Relaxed crystal structures

RuO2 (P42/mnm), relaxed in PBE:
{"group": "P4_2/mnm", "cell": {"a": 4.524, "c": 3.117}, "sites": [["Ru", "2a", 0, 0, 0], ["O", "4f", 0.3057, 0.3057, 0]]}

Co2C (P42/mnm), relaxed in PBE:
{"group": "P4_2/mnm", "cell": {"a": 4.416, "c": 2.862}, "sites": [["C", "2a", 0, 0, 0], ["Co", "4f", 0.3017, 0.3017, 0]]}

YC2 (P42/mnm), relaxed in PBE:
{"group": "P4_2/mnm", "cell": {"a": 4.288, "c": 5.017}, "sites": [["Y", "2a", 0, 0, 0], ["C", "4f", 0.3939, 0.3939, 0]]}

GdC2 (P42/mnm), relaxed in PBE:
{"group": "P4_2/mnm", "cell": {"a": 4.338, "c": 5.109}, "sites": [["Gd", "2a", 0, 0, 0], ["C", "4f", 0.3952, 0.3952, 0]]}

Fe2C (P42/mnm), relaxed in PBE:
{"group": "P4_2/mnm", "cell": {"a": 4.538, "c": 2.813}, "sites": [["C", "2a", 0, 0, 0], ["Fe", "4f", 0.2994, 0.2994, 0]]}

LaN2 (P42/mnm), relaxed in PBE:
{"group": "P4_2/mnm", "cell": {"a": 4.291, "c": 5.122}, "sites": [["La", "2a", 0, 0, 0], ["N", "4f", 0.3939, 0.3939, 0]]}

LaN2 (I4/mmm), relaxed in PBE:
{"group": "I4/mmm", "cell": {"a": 3.749, "c": 6.23}, "sites": [["La", "2a", 0, 0, 0], ["N", "4e", 0, 0, 0.3949]]}

LaN2 (C2/c), relaxed in PBE:
{"group": "C2/c", "cell": {"a": 6.75, "b": 4.134, "c": 6.553, "beta": 103.42}, "sites": [["La", "4e", 0, 0.2132, 0.25], ["N", "8f", 0.3009, 0.1324, 0.053]]}

ScO2 (P42/mnm), relaxed in PBE:
{"group": "P4_2/mnm", "cell": {"a": 4.9, "c": 3.244}, "sites": [["Sc", "2a", 0, 0, 0], ["O", "4f", 0.3014, 0.3014, 0]]}
